Relaxed surfaces of Ca4Nb2O9 (P21/c)

Miller indices refer to the conventional cell with roughly a = 9.9 Å, b = 5.6 Å, c = 17.1 Å, beta = 124.0°. A slab's termination, or an adsorbate's site, needn't be the most stable one. Unless it was free, the lattice is the bulk crystal's, which may come from another functional.

A (10-3) slab (32 Ca, 16 Nb and 72 O atoms), relaxed in r2SCAN with the first 38 atoms held:
120
Lattice="5.5221 0 0 0 24.4358 0 0 0 25.8494" pbc="T T F"
O 0.801 20.797 5.856
O 1.155 10.948 6.022
O 5.382 7.985 6.176
O 3.653 22.533 6.223
O 0.505 3.866 6.718
Nb 0.086 9.682 6.797
O 5.093 15.91 6.755
Nb 5.305 21.968 6.834
Ca 2.651 3.501 6.986
Ca 2.84 16.059 6.98
Ca 2.633 20.415 7.131
O 4.242 1.749 7.308
Ca 2.606 12.172 7.319
O 3.164 18.219 7.327
Ca 0.116 6.029 7.407
O 3.982 10.385 7.419
Ca 2.789 24.388 7.441
O 2.344 6.384 7.688
O 1.68 14.243 7.743
Ca 5.384 18.367 7.733
O 0.782 23.283 7.682
O 4.695 20.742 8.085
Nb 5.458 2.816 8.233
O 1.576 1.786 8.27
O 4.459 13.404 8.297
Nb 0.012 14.966 8.31
O 4.049 4.228 8.536
Ca 2.935 8.543 8.457
O 0.859 9.471 8.497
O 1.175 16.764 8.77
O 1.673 19.547 9.022
O 3.855 16.108 9.14
O 1.333 4.395 9.284
O 4.484 6.811 9.28
Nb 2.686 17.973 9.39
Nb 2.837 5.697 9.458
Ca 5.353 11.528 9.511
O 3.424 23.772 9.481
O 2.107 11.944 9.572
Ca 0.148 24.35 9.717
O 4.401 18.632 9.912
O 5.055 2.112 10.123
Ca 2.786 14.177 10.059
Ca 0.033 20.645 10.236
O 1.888 7.076 10.427
Ca 0.042 8.395 10.42
O 3.705 9.767 10.37
O 0.473 14.606 10.351
Ca 2.75 2.584 10.464
O 1.125 22.587 10.774
Ca 5.451 16.883 11.005
O 3.426 4.811 11.094
Ca 0.095 5.248 11.083
Nb 2.658 11.123 11.234
O 2.1 17.741 11.186
Nb 2.846 23.25 11.197
O 4.268 12.383 11.308
O 3.789 21.637 11.361
O 1.661 0.706 11.458
O 1.088 10.071 11.473
O 3.849 14.975 12.002
O 4.422 24.34 12.015
O 1.028 3.409 12.113
O 1.507 12.663 12.167
Nb 5.419 13.923 12.241
Nb 0.084 1.796 12.275
O 4.862 7.304 12.288
Ca 2.857 19.798 12.391
O 0.666 20.234 12.379
Ca 2.691 8.163 12.469
O 3.886 2.459 12.698
O 4.648 17.971 13.045
Ca 5.511 22.462 13.008
O 3.234 10.44 13.124
O 0.945 15.279 13.106
Ca 2.803 16.651 13.056
Ca 2.793 4.401 13.24
O 2.294 22.933 13.349
Ca 0.026 10.869 13.417
O 1.641 6.414 13.561
Ca 2.908 0.696 13.755
O 4.868 13.101 13.903
O 0.662 1.275 13.991
Ca 2.592 13.518 13.965
Nb 0.076 19.349 14.014
Nb 5.448 7.073 14.085
O 1.723 18.235 14.193
O 4.095 20.652 14.188
O 1.095 8.938 14.335
O 4.436 5.498 14.45
O 3.937 8.282 14.702
O 1.288 20.818 14.936
O 3.621 15.574 14.978
Ca 0.175 16.503 15.018
Nb 2.774 10.08 15.164
O 1.699 11.641 15.179
Nb 2.696 22.23 15.239
O 4.336 23.26 15.202
O 1.94 4.31 15.395
Ca 2.622 6.682 15.739
O 4.442 10.803 15.732
O 3.542 1.761 15.787
O 5.104 18.661 15.784
Ca 0.027 0.658 16.031
O 0.401 6.826 16.147
O 1.22 14.661 16.055
Ca 2.876 19.017 16.067
Ca 5.367 12.874 16.156
O 1.48 23.298 16.163
Ca 5.395 4.629 16.342
Ca 0.08 8.987 16.496
Ca 5.412 21.546 16.486
Nb 2.546 3.076 16.641
O 2.334 9.133 16.719
Nb 2.847 15.363 16.678
O 3.266 21.18 16.754
O 0.892 2.512 17.248
O 2.62 17.061 17.297
O 3.915 14.097 17.454
O 3.57 4.236 17.625

A (10-3) slab with F added as an adsorbate (32 Ca, 1 F, 16 Nb and 72 O atoms, net moment 1 μB), relaxed in r2SCAN with the first 80 atoms held:
121
Lattice="5.5221 0 0 0 24.4358 0 0 0 25.8494" pbc="T T F"
O 0.696 20.605 5.929
O 1.164 10.948 5.962
O 5.386 7.986 6.108
O 3.646 22.5 6.155
O 0.516 3.854 6.642
Nb 0.091 9.683 6.733
O 5.08 15.89 6.681
Nb 5.275 21.928 6.813
Ca 2.657 3.482 6.908
Ca 2.839 16.074 6.92
Ca 2.617 20.408 7.09
O 4.248 1.736 7.236
Ca 0.118 6.024 7.331
Ca 2.614 12.18 7.258
O 3.186 18.237 7.275
O 3.987 10.388 7.352
Ca 2.793 24.379 7.379
O 2.344 6.392 7.619
O 0.798 23.25 7.594
O 1.685 14.251 7.682
Ca 5.404 18.43 7.655
O 4.623 20.817 8.13
O 1.578 1.771 8.195
Nb 5.462 2.81 8.159
O 4.468 13.405 8.242
Nb 0.013 14.972 8.242
O 4.057 4.228 8.442
Ca 2.941 8.549 8.391
O 0.862 9.467 8.434
O 1.174 16.784 8.684
O 1.665 19.549 8.968
O 3.853 16.11 9.082
O 1.341 4.386 9.209
O 4.49 6.809 9.209
Nb 2.694 17.975 9.329
Nb 2.842 5.695 9.379
Ca 5.36 11.527 9.448
O 3.429 23.773 9.422
O 2.113 11.943 9.51
Ca 0.158 24.343 9.647
O 4.403 18.637 9.859
O 5.059 2.105 10.046
Ca 2.792 14.175 9.998
Ca 0.049 20.637 10.215
O 3.712 9.767 10.302
O 0.482 14.617 10.292
Ca 2.755 2.575 10.388
O 1.89 7.06 10.366
Ca 0.047 8.392 10.356
O 1.133 22.59 10.721
Ca 5.453 16.883 10.935
O 3.447 4.795 11.001
Ca 0.107 5.254 11.006
O 2.099 17.744 11.123
Nb 2.856 23.25 11.141
Nb 2.666 11.121 11.172
O 4.274 12.385 11.245
O 3.796 21.64 11.318
O 1.662 0.707 11.39
O 1.095 10.068 11.409
O 3.856 14.979 11.941
O 1.035 3.407 12.031
O 4.423 24.341 11.959
O 1.512 12.663 12.105
Nb 0.095 1.797 12.209
O 4.86 7.304 12.227
Nb 5.427 13.927 12.177
Ca 2.868 19.793 12.344
O 0.686 20.253 12.349
Ca 2.691 8.165 12.415
O 3.894 2.457 12.629
O 0.951 15.281 13.048
Ca 2.808 16.655 12.993
O 4.652 17.987 12.983
Ca 5.516 22.472 12.961
Ca 2.81 4.411 13.134
O 3.243 10.43 13.057
O 2.298 22.942 13.303
Ca 0.031 10.873 13.351
O 1.642 6.411 13.491
Ca 2.923 0.763 13.757
O 4.883 13.12 13.848
O 0.644 1.26 13.926
Ca 2.605 13.485 13.904
Nb 5.458 7.064 14.023
Nb 0.139 19.332 14.04
O 1.758 18.27 14.143
O 3.997 20.607 14.214
O 1.094 8.949 14.267
O 4.429 5.495 14.366
O 3.926 8.256 14.679
O 3.54 15.566 14.926
Ca 0.118 16.395 14.906
O 1.201 20.866 15.009
Nb 2.764 22.266 15.045
O 4.41 23.243 15.018
Nb 2.76 10.056 15.114
O 1.707 11.643 15.104
O 1.83 4.221 15.183
Ca 2.654 6.575 15.722
O 4.441 10.782 15.663
O 5.067 18.488 15.659
O 3.583 1.894 15.772
O 1.738 23.408 16.035
O 0.43 6.81 16.061
Ca 5.37 12.818 16.112
O 1.161 14.655 16.052
Ca 2.898 18.902 16.056
Ca 0 0.697 16.189
Ca 5.369 4.642 16.254
Ca 0.064 8.96 16.435
Nb 2.509 3.194 16.548
Nb 2.808 15.323 16.646
O 3.478 21.058 16.563
O 2.3 9.176 16.686
Ca 0.018 21.991 16.713
O 0.884 2.657 17.228
O 3.399 4.624 17.339
O 2.638 17.013 17.31
O 3.874 14.032 17.371
F 5.076 23.742 17.825

A (10-3) slab with F added as an adsorbate (32 Ca, 1 F, 16 Nb and 72 O atoms, net moment 1 μB), relaxed in r2SCAN with the first 80 atoms held:
121
Lattice="5.5221 0 0 0 24.4358 0 0 0 25.8494" pbc="T T F"
O 0.696 20.605 5.929
O 1.164 10.948 5.962
O 5.386 7.986 6.108
O 3.646 22.5 6.155
O 0.516 3.854 6.642
Nb 0.091 9.683 6.733
O 5.08 15.89 6.681
Nb 5.275 21.928 6.813
Ca 2.657 3.482 6.908
Ca 2.839 16.074 6.92
Ca 2.617 20.408 7.09
O 4.248 1.736 7.236
Ca 0.118 6.024 7.331
Ca 2.614 12.18 7.258
O 3.186 18.237 7.275
O 3.987 10.388 7.352
Ca 2.793 24.379 7.379
O 2.344 6.392 7.619
O 0.798 23.25 7.594
O 1.685 14.251 7.682
Ca 5.404 18.43 7.655
O 4.623 20.817 8.13
O 1.578 1.771 8.195
Nb 5.462 2.81 8.159
O 4.468 13.405 8.242
Nb 0.013 14.972 8.242
O 4.057 4.228 8.442
Ca 2.941 8.549 8.391
O 0.862 9.467 8.434
O 1.174 16.784 8.684
O 1.665 19.549 8.968
O 3.853 16.11 9.082
O 1.341 4.386 9.209
O 4.49 6.809 9.209
Nb 2.694 17.975 9.329
Nb 2.842 5.695 9.379
Ca 5.36 11.527 9.448
O 3.429 23.773 9.422
O 2.113 11.943 9.51
Ca 0.158 24.343 9.647
O 4.403 18.637 9.859
O 5.059 2.105 10.046
Ca 2.792 14.175 9.998
Ca 0.049 20.637 10.215
O 3.712 9.767 10.302
O 0.482 14.617 10.292
Ca 2.755 2.575 10.388
O 1.89 7.06 10.366
Ca 0.047 8.392 10.356
O 1.133 22.59 10.721
Ca 5.453 16.883 10.935
O 3.447 4.795 11.001
Ca 0.107 5.254 11.006
O 2.099 17.744 11.123
Nb 2.856 23.25 11.141
Nb 2.666 11.121 11.172
O 4.274 12.385 11.245
O 3.796 21.64 11.318
O 1.662 0.707 11.39
O 1.095 10.068 11.409
O 3.856 14.979 11.941
O 1.035 3.407 12.031
O 4.423 24.341 11.959
O 1.512 12.663 12.105
Nb 0.095 1.797 12.209
O 4.86 7.304 12.227
Nb 5.427 13.927 12.177
Ca 2.868 19.793 12.344
O 0.686 20.253 12.349
Ca 2.691 8.165 12.415
O 3.894 2.457 12.629
O 0.951 15.281 13.048
Ca 2.808 16.655 12.993
O 4.652 17.987 12.983
Ca 5.516 22.472 12.961
Ca 2.81 4.411 13.134
O 3.243 10.43 13.057
O 2.298 22.942 13.303
Ca 0.031 10.873 13.351
O 1.642 6.411 13.491
Ca 2.9 0.701 13.672
O 4.86 13.079 13.834
O 0.661 1.274 13.919
Ca 2.602 13.605 13.877
Nb 0.079 19.361 13.974
Nb 5.436 6.971 14.066
O 1.723 18.221 14.143
O 4.085 20.632 14.134
O 1.188 9.008 14.246
O 4.464 5.413 14.4
O 3.978 8.289 14.678
O 3.624 15.579 14.916
O 1.287 20.808 14.912
Nb 2.772 10.186 15.015
O 1.731 11.747 15.01
Ca 0.18 16.521 14.972
O 4.363 23.221 15.144
Nb 2.705 22.234 15.192
O 1.978 4.329 15.387
O 3.494 1.653 15.681
O 5.103 18.643 15.732
Ca 2.663 6.667 15.777
O 4.376 10.763 15.821
Ca 0.014 0.659 15.966
O 0.478 6.813 15.975
O 1.222 14.665 16
Ca 2.881 19.026 16.01
Ca 5.378 12.869 16.11
O 1.494 23.297 16.117
Ca 5.411 4.657 16.447
O 1.928 9.217 16.429
Ca 5.426 21.566 16.466
Nb 2.545 2.994 16.555
Nb 2.852 15.364 16.62
Ca 5.197 8.722 16.734
O 3.279 21.179 16.705
O 0.874 2.476 17.168
O 2.631 17.056 17.245
O 3.927 14.094 17.383
O 3.633 3.956 17.636
F 3.791 7.291 17.568

A (10-3) slab with F added as an adsorbate (32 Ca, 1 F, 16 Nb and 72 O atoms, net moment 1 μB), relaxed in r2SCAN with the first 80 atoms held:
121
Lattice="5.5221 0 0 0 24.4358 0 0 0 25.8494" pbc="T T F"
O 0.696 20.605 5.929
O 1.164 10.948 5.962
O 5.386 7.986 6.108
O 3.646 22.5 6.155
O 0.516 3.854 6.642
Nb 0.091 9.683 6.733
O 5.08 15.89 6.681
Nb 5.275 21.928 6.813
Ca 2.657 3.482 6.908
Ca 2.839 16.074 6.92
Ca 2.617 20.408 7.09
O 4.248 1.736 7.236
Ca 0.118 6.024 7.331
Ca 2.614 12.18 7.258
O 3.186 18.237 7.275
O 3.987 10.388 7.352
Ca 2.793 24.379 7.379
O 2.344 6.392 7.619
O 0.798 23.25 7.594
O 1.685 14.251 7.682
Ca 5.404 18.43 7.655
O 4.623 20.817 8.13
O 1.578 1.771 8.195
Nb 5.462 2.81 8.159
O 4.468 13.405 8.242
Nb 0.013 14.972 8.242
O 4.057 4.228 8.442
Ca 2.941 8.549 8.391
O 0.862 9.467 8.434
O 1.174 16.784 8.684
O 1.665 19.549 8.968
O 3.853 16.11 9.082
O 1.341 4.386 9.209
O 4.49 6.809 9.209
Nb 2.694 17.975 9.329
Nb 2.842 5.695 9.379
Ca 5.36 11.527 9.448
O 3.429 23.773 9.422
O 2.113 11.943 9.51
Ca 0.158 24.343 9.647
O 4.403 18.637 9.859
O 5.059 2.105 10.046
Ca 2.792 14.175 9.998
Ca 0.049 20.637 10.215
O 3.712 9.767 10.302
O 0.482 14.617 10.292
Ca 2.755 2.575 10.388
O 1.89 7.06 10.366
Ca 0.047 8.392 10.356
O 1.133 22.59 10.721
Ca 5.453 16.883 10.935
O 3.447 4.795 11.001
Ca 0.107 5.254 11.006
O 2.099 17.744 11.123
Nb 2.856 23.25 11.141
Nb 2.666 11.121 11.172
O 4.274 12.385 11.245
O 3.796 21.64 11.318
O 1.662 0.707 11.39
O 1.095 10.068 11.409
O 3.856 14.979 11.941
O 1.035 3.407 12.031
O 4.423 24.341 11.959
O 1.512 12.663 12.105
Nb 0.095 1.797 12.209
O 4.86 7.304 12.227
Nb 5.427 13.927 12.177
Ca 2.868 19.793 12.344
O 0.686 20.253 12.349
Ca 2.691 8.165 12.415
O 3.894 2.457 12.629
O 0.951 15.281 13.048
Ca 2.808 16.655 12.993
O 4.652 17.987 12.983
Ca 5.516 22.472 12.961
Ca 2.81 4.411 13.134
O 3.243 10.43 13.057
O 2.298 22.942 13.303
Ca 0.031 10.873 13.351
O 1.642 6.411 13.491
Ca 2.892 0.689 13.657
O 4.876 13.106 13.84
O 0.659 1.264 13.914
Ca 2.598 13.513 13.906
Nb 5.462 7.08 14.021
Nb 0.071 19.359 13.978
O 1.733 18.266 14.14
O 4.102 20.685 14.148
O 4.438 5.498 14.326
O 1.089 8.944 14.267
O 3.928 8.255 14.683
O 3.623 15.586 14.91
O 1.264 20.855 14.924
Ca 0.181 16.495 14.959
Nb 2.769 10.069 15.118
O 1.711 11.645 15.105
O 3.791 2.311 15.21
Nb 2.664 22.276 15.202
O 4.274 23.366 15.171
O 1.955 4.202 15.255
Ca 2.663 6.562 15.714
O 4.446 10.787 15.674
O 5.087 18.643 15.72
Ca 5.477 0.743 16.034
O 0.433 6.78 16.05
O 1.232 14.652 15.991
Ca 2.87 19.043 16.024
Ca 5.41 4.566 16.136
Ca 5.377 12.858 16.096
O 1.438 23.372 16.083
Ca 0.07 8.949 16.435
Ca 5.387 21.644 16.447
Nb 2.62 3.127 16.644
Nb 2.851 15.371 16.611
O 2.301 9.173 16.682
O 3.253 21.233 16.706
O 0.926 2.63 17.155
O 2.603 17.071 17.222
F 3.624 1.469 17.349
O 3.455 4.563 17.412
O 3.935 14.117 17.383

A (10-3) slab with F added as an adsorbate (32 Ca, 1 F, 16 Nb and 72 O atoms, net moment 1 μB), relaxed in r2SCAN with the first 80 atoms held:
121
Lattice="5.5221 0 0 0 24.4358 0 0 0 25.8494" pbc="T T F"
O 0.696 20.605 5.929
O 1.164 10.948 5.962
O 5.386 7.986 6.108
O 3.646 22.5 6.155
O 0.516 3.854 6.642
Nb 0.091 9.683 6.733
O 5.08 15.89 6.681
Nb 5.275 21.928 6.813
Ca 2.657 3.482 6.908
Ca 2.839 16.074 6.92
Ca 2.617 20.408 7.09
O 4.248 1.736 7.236
Ca 0.118 6.024 7.331
Ca 2.614 12.18 7.258
O 3.186 18.237 7.275
O 3.987 10.388 7.352
Ca 2.793 24.379 7.379
O 2.344 6.392 7.619
O 0.798 23.25 7.594
O 1.685 14.251 7.682
Ca 5.404 18.43 7.655
O 4.623 20.817 8.13
O 1.578 1.771 8.195
Nb 5.462 2.81 8.159
O 4.468 13.405 8.242
Nb 0.013 14.972 8.242
O 4.057 4.228 8.442
Ca 2.941 8.549 8.391
O 0.862 9.467 8.434
O 1.174 16.784 8.684
O 1.665 19.549 8.968
O 3.853 16.11 9.082
O 1.341 4.386 9.209
O 4.49 6.809 9.209
Nb 2.694 17.975 9.329
Nb 2.842 5.695 9.379
Ca 5.36 11.527 9.448
O 3.429 23.773 9.422
O 2.113 11.943 9.51
Ca 0.158 24.343 9.647
O 4.403 18.637 9.859
O 5.059 2.105 10.046
Ca 2.792 14.175 9.998
Ca 0.049 20.637 10.215
O 3.712 9.767 10.302
O 0.482 14.617 10.292
Ca 2.755 2.575 10.388
O 1.89 7.06 10.366
Ca 0.047 8.392 10.356
O 1.133 22.59 10.721
Ca 5.453 16.883 10.935
O 3.447 4.795 11.001
Ca 0.107 5.254 11.006
O 2.099 17.744 11.123
Nb 2.856 23.25 11.141
Nb 2.666 11.121 11.172
O 4.274 12.385 11.245
O 3.796 21.64 11.318
O 1.662 0.707 11.39
O 1.095 10.068 11.409
O 3.856 14.979 11.941
O 1.035 3.407 12.031
O 4.423 24.341 11.959
O 1.512 12.663 12.105
Nb 0.095 1.797 12.209
O 4.86 7.304 12.227
Nb 5.427 13.927 12.177
Ca 2.868 19.793 12.344
O 0.686 20.253 12.349
Ca 2.691 8.165 12.415
O 3.894 2.457 12.629
O 0.951 15.281 13.048
Ca 2.808 16.655 12.993
O 4.652 17.987 12.983
Ca 5.516 22.472 12.961
Ca 2.81 4.411 13.134
O 3.243 10.43 13.057
O 2.298 22.942 13.303
Ca 0.031 10.873 13.351
O 1.642 6.411 13.491
Ca 2.89 0.691 13.667
O 4.875 13.112 13.84
O 0.597 1.189 13.898
Ca 2.601 13.521 13.9
Nb 5.462 7.072 14.024
Nb 0.096 19.349 13.964
O 1.724 18.219 14.14
O 4.135 20.694 14.138
O 1.123 8.964 14.256
O 4.442 5.506 14.388
O 3.965 8.293 14.659
O 3.62 15.589 14.921
O 1.342 20.777 14.888
Ca 0.178 16.493 14.956
Nb 2.778 10.089 15.097
O 1.713 11.661 15.112
Nb 2.739 22.212 15.201
O 4.319 23.334 15.195
O 1.895 4.056 15.258
Ca 2.688 6.698 15.745
O 4.455 10.816 15.655
O 5.114 18.685 15.739
F 2.493 1.414 15.886
Ca 0.242 0.608 15.991
O 1.22 14.673 16.006
Ca 2.878 19 16.022
O 0.461 6.862 16.054
Ca 5.378 12.87 16.092
O 1.472 23.178 16.171
Ca 5.435 4.723 16.327
Ca 0.092 9.006 16.42
Ca 5.449 21.465 16.443
Nb 2.852 15.365 16.624
O 4.482 2.46 16.66
O 2.342 9.163 16.661
O 3.304 21.152 16.704
Nb 2.623 3.353 16.777
O 3.396 4.951 17.311
O 2.636 17.06 17.258
O 3.921 14.097 17.389
O 1.111 3.13 17.753

A (10-3) slab (32 Ca, 16 Nb and 72 O atoms), relaxed in r2SCAN with the first 80 atoms held:
120
Lattice="5.5221 0 0 0 24.4358 0 0 0 25.8494" pbc="T T F"
O 0.696 20.605 5.929
O 1.164 10.948 5.962
O 5.386 7.986 6.108
O 3.646 22.5 6.155
O 0.516 3.854 6.642
Nb 0.091 9.683 6.733
O 5.08 15.89 6.681
Nb 5.275 21.928 6.813
Ca 2.657 3.482 6.908
Ca 2.839 16.074 6.92
Ca 2.617 20.408 7.09
O 4.248 1.736 7.236
Ca 0.118 6.024 7.331
Ca 2.614 12.18 7.258
O 3.186 18.237 7.275
O 3.987 10.388 7.352
Ca 2.793 24.379 7.379
O 2.344 6.392 7.619
O 0.798 23.25 7.594
O 1.685 14.251 7.682
Ca 5.404 18.43 7.655
O 4.623 20.817 8.13
O 1.578 1.771 8.195
Nb 5.462 2.81 8.159
O 4.468 13.405 8.242
Nb 0.013 14.972 8.242
O 4.057 4.228 8.442
Ca 2.941 8.549 8.391
O 0.862 9.467 8.434
O 1.174 16.784 8.684
O 1.665 19.549 8.968
O 3.853 16.11 9.082
O 1.341 4.386 9.209
O 4.49 6.809 9.209
Nb 2.694 17.975 9.329
Nb 2.842 5.695 9.379
Ca 5.36 11.527 9.448
O 3.429 23.773 9.422
O 2.113 11.943 9.51
Ca 0.158 24.343 9.647
O 4.403 18.637 9.859
O 5.059 2.105 10.046
Ca 2.792 14.175 9.998
Ca 0.049 20.637 10.215
O 3.712 9.767 10.302
O 0.482 14.617 10.292
Ca 2.755 2.575 10.388
O 1.89 7.06 10.366
Ca 0.047 8.392 10.356
O 1.133 22.59 10.721
Ca 5.453 16.883 10.935
O 3.447 4.795 11.001
Ca 0.107 5.254 11.006
O 2.099 17.744 11.123
Nb 2.856 23.25 11.141
Nb 2.666 11.121 11.172
O 4.274 12.385 11.245
O 3.796 21.64 11.318
O 1.662 0.707 11.39
O 1.095 10.068 11.409
O 3.856 14.979 11.941
O 1.035 3.407 12.031
O 4.423 24.341 11.959
O 1.512 12.663 12.105
Nb 0.095 1.797 12.209
O 4.86 7.304 12.227
Nb 5.427 13.927 12.177
Ca 2.868 19.793 12.344
O 0.686 20.253 12.349
Ca 2.691 8.165 12.415
O 3.894 2.457 12.629
O 0.951 15.281 13.048
Ca 2.808 16.655 12.993
O 4.652 17.987 12.983
Ca 5.516 22.472 12.961
Ca 2.81 4.411 13.134
O 3.243 10.43 13.057
O 2.298 22.942 13.303
Ca 0.031 10.873 13.351
O 1.642 6.411 13.491
Ca 2.919 0.705 13.704
O 4.874 13.105 13.84
O 0.668 1.274 13.928
Ca 2.599 13.519 13.902
Nb 5.456 7.072 14.021
Nb 0.082 19.354 13.971
O 1.732 18.243 14.139
O 4.102 20.659 14.144
O 1.091 8.939 14.266
O 4.423 5.5 14.381
O 3.935 8.264 14.666
O 3.62 15.58 14.917
O 1.292 20.826 14.908
Ca 0.177 16.498 14.956
Nb 2.773 10.074 15.108
O 1.707 11.643 15.108
O 1.845 4.22 15.204
Nb 2.695 22.24 15.191
O 4.333 23.282 15.159
Ca 2.647 6.613 15.703
O 4.446 10.796 15.667
O 5.105 18.65 15.728
O 3.558 1.812 15.76
Ca 0.028 0.673 15.972
O 1.22 14.664 16
Ca 2.881 19.023 16.02
O 0.426 6.81 16.073
Ca 5.373 12.868 16.093
O 1.483 23.316 16.115
Ca 5.371 4.643 16.258
Ca 0.078 8.974 16.427
Ca 5.414 21.572 16.442
Nb 2.505 3.133 16.531
Nb 2.849 15.364 16.618
O 2.32 9.155 16.668
O 3.273 21.196 16.71
O 0.879 2.558 17.197
O 2.628 17.061 17.243
O 3.432 4.485 17.396
O 3.919 14.096 17.388

A (10-3) slab (32 Ca, 16 Nb and 72 O atoms), relaxed in HSE06+D4 with the first 80 atoms held:
120
Lattice="5.5221 0 0 0 24.4358 0 0 0 25.8494" pbc="T T F"
O 0.696 20.605 5.929
O 1.164 10.948 5.962
O 5.386 7.986 6.108
O 3.646 22.5 6.155
O 0.516 3.854 6.642
Nb 0.091 9.683 6.733
O 5.08 15.89 6.681
Nb 5.275 21.928 6.813
Ca 2.657 3.482 6.908
Ca 2.839 16.074 6.92
Ca 2.617 20.408 7.09
O 4.248 1.736 7.236
Ca 0.118 6.024 7.331
Ca 2.614 12.18 7.258
O 3.186 18.237 7.275
O 3.987 10.388 7.352
Ca 2.793 24.379 7.379
O 2.344 6.392 7.619
O 0.798 23.25 7.594
O 1.685 14.251 7.682
Ca 5.404 18.43 7.655
O 4.623 20.817 8.13
O 1.578 1.771 8.195
Nb 5.462 2.81 8.159
O 4.468 13.405 8.242
Nb 0.013 14.972 8.242
O 4.057 4.228 8.442
Ca 2.941 8.549 8.391
O 0.862 9.467 8.434
O 1.174 16.784 8.684
O 1.665 19.549 8.968
O 3.853 16.11 9.082
O 1.341 4.386 9.209
O 4.49 6.809 9.209
Nb 2.694 17.975 9.329
Nb 2.842 5.695 9.379
Ca 5.36 11.527 9.448
O 3.429 23.773 9.422
O 2.113 11.943 9.51
Ca 0.158 24.343 9.647
O 4.403 18.637 9.859
O 5.059 2.105 10.046
Ca 2.792 14.175 9.998
Ca 0.049 20.637 10.215
O 3.712 9.767 10.302
O 0.482 14.617 10.292
Ca 2.755 2.575 10.388
O 1.89 7.06 10.366
Ca 0.047 8.392 10.356
O 1.133 22.59 10.721
Ca 5.453 16.883 10.935
O 3.447 4.795 11.001
Ca 0.107 5.254 11.006
O 2.099 17.744 11.123
Nb 2.856 23.25 11.141
Nb 2.666 11.121 11.172
O 4.273 12.385 11.245
O 3.796 21.64 11.318
O 1.662 0.707 11.39
O 1.095 10.068 11.409
O 3.856 14.979 11.941
O 1.035 3.407 12.031
O 4.423 24.341 11.959
O 1.512 12.663 12.105
Nb 0.095 1.797 12.209
O 4.86 7.304 12.227
Nb 5.427 13.927 12.177
Ca 2.868 19.793 12.344
O 0.686 20.253 12.349
Ca 2.691 8.165 12.415
O 3.894 2.457 12.629
O 0.951 15.281 13.048
Ca 2.808 16.655 12.993
O 4.652 17.987 12.983
Ca 5.516 22.472 12.961
Ca 2.81 4.411 13.134
O 3.243 10.43 13.057
O 2.298 22.942 13.303
Ca 0.031 10.873 13.351
O 1.642 6.411 13.491
Ca 2.909 0.703 13.672
O 4.88 13.107 13.816
O 0.666 1.283 13.904
Ca 2.61 13.52 13.875
Nb 5.457 7.074 14.003
Nb 0.085 19.351 13.95
O 1.72 18.236 14.122
O 4.112 20.647 14.12
O 1.11 8.938 14.244
O 4.449 5.511 14.353
O 3.956 8.277 14.638
O 3.618 15.569 14.899
Ca 0.167 16.503 14.936
O 1.304 20.811 14.884
Nb 2.781 10.086 15.081
O 1.716 11.636 15.091
O 4.335 23.247 15.136
Nb 2.699 22.228 15.171
O 1.954 4.283 15.28
Ca 2.632 6.67 15.634
O 4.442 10.804 15.64
O 3.551 1.753 15.697
O 5.11 18.66 15.698
Ca 0.03 0.649 15.938
O 0.42 6.825 16.043
O 1.221 14.676 15.99
Ca 2.889 19.022 15.986
Ca 5.379 12.878 16.068
O 1.489 23.29 16.079
Ca 5.416 4.628 16.225
Ca 0.088 8.985 16.388
Ca 5.414 21.551 16.404
Nb 2.562 3.069 16.527
O 2.327 9.164 16.623
Nb 2.85 15.36 16.589
O 3.277 21.185 16.67
O 0.922 2.506 17.135
O 2.652 17.049 17.203
O 3.91 14.09 17.343
O 3.585 4.232 17.488
